Relaxed surfaces of BaZrGa2O6 (P-1)

Miller indices refer to the conventional cell with roughly a = 5.8 Å, b = 5.8 Å, c = 10.5 Å, alpha = 100.1°, beta = 85.5°, gamma = 119.9°. A slab's termination, or an adsorbate's site, needn't be the most stable one. Unless it was free, the lattice is the bulk crystal's, which may come from another functional.

A (001) slab (2 Ba, 4 Ga, 12 O and 2 Zr atoms), relaxed in r2SCAN:
20
Lattice="5.7829 0 0 2.8932 5.0085 0 0 0 23.8307" pbc="T T F"
Ba 7.673 3.507 8.08
O 3.456 0.829 8.188
O 6.348 1.178 8.187
O 4.526 3.508 8.425
Ga 1.916 0.211 8.975
Ga 4.808 1.795 8.975
O 7.048 3.509 10.646
O 2.042 0.554 10.769
O 4.935 1.455 10.769
Zr 3.767 0.085 11.916
Zr 6.658 1.926 11.915
O 5.49 0.555 13.062
O 2.6 1.457 13.062
O 6.27 3.51 13.185
Ga 5.616 0.215 14.856
Ga 2.726 1.799 14.855
O 3.009 3.511 15.405
O 4.077 0.832 15.643
O 1.186 1.182 15.643
Ba 5.645 3.512 15.75

A (001) slab with F added as an adsorbate (2 Ba, 1 F, 4 Ga, 12 O and 2 Zr atoms, net moment 1 μB), relaxed in r2SCAN with the first 11 atoms held:
21
Lattice="-2.8896 5.0085 0 -5.7829 0 0 0 0 23.8307" pbc="T T F"
Ba -3.892 3.507 6.83
O -2.326 0.829 6.938
O -5.218 1.178 6.937
O -7.039 3.508 7.175
Ga -3.866 0.211 7.725
Ga -6.757 1.795 7.725
O -4.518 3.509 9.396
O -3.741 0.554 9.519
O -0.848 1.455 9.519
Zr -2.016 0.085 10.666
Zr -4.908 1.926 10.665
O -6.095 0.605 11.827
O -3.202 1.409 11.826
O -5.24 3.51 11.94
Ga -5.925 0.309 13.605
Ga -3.034 1.714 13.602
O -2.529 3.515 13.705
O -1.698 0.77 14.436
O -4.589 1.254 14.436
Ba -5.895 3.517 14.915
F -2.618 3.522 15.784

A (001) slab with F added as an adsorbate (2 Ba, 1 F, 4 Ga, 12 O and 2 Zr atoms, net moment 1 μB), relaxed in r2SCAN with the first 11 atoms held:
21
Lattice="-2.8896 5.0085 0 -5.7829 0 0 0 0 23.8307" pbc="T T F"
Ba -3.892 3.507 6.83
O -2.326 0.829 6.938
O -5.218 1.178 6.937
O -7.039 3.508 7.175
Ga -3.866 0.211 7.725
Ga -6.757 1.795 7.725
O -4.518 3.509 9.396
O -3.741 0.554 9.519
O -0.848 1.455 9.519
Zr -2.016 0.085 10.666
Zr -4.908 1.926 10.665
O -6.057 0.532 11.799
O -3.15 1.492 11.793
O -5.258 3.514 11.938
Ga -0.216 0.145 13.566
Ga -2.945 1.834 13.559
O -4.634 1.293 14.184
O -2.669 3.512 14.175
O -1.709 0.784 14.395
Ba -5.945 3.584 14.971
F -4.296 0.557 16.099
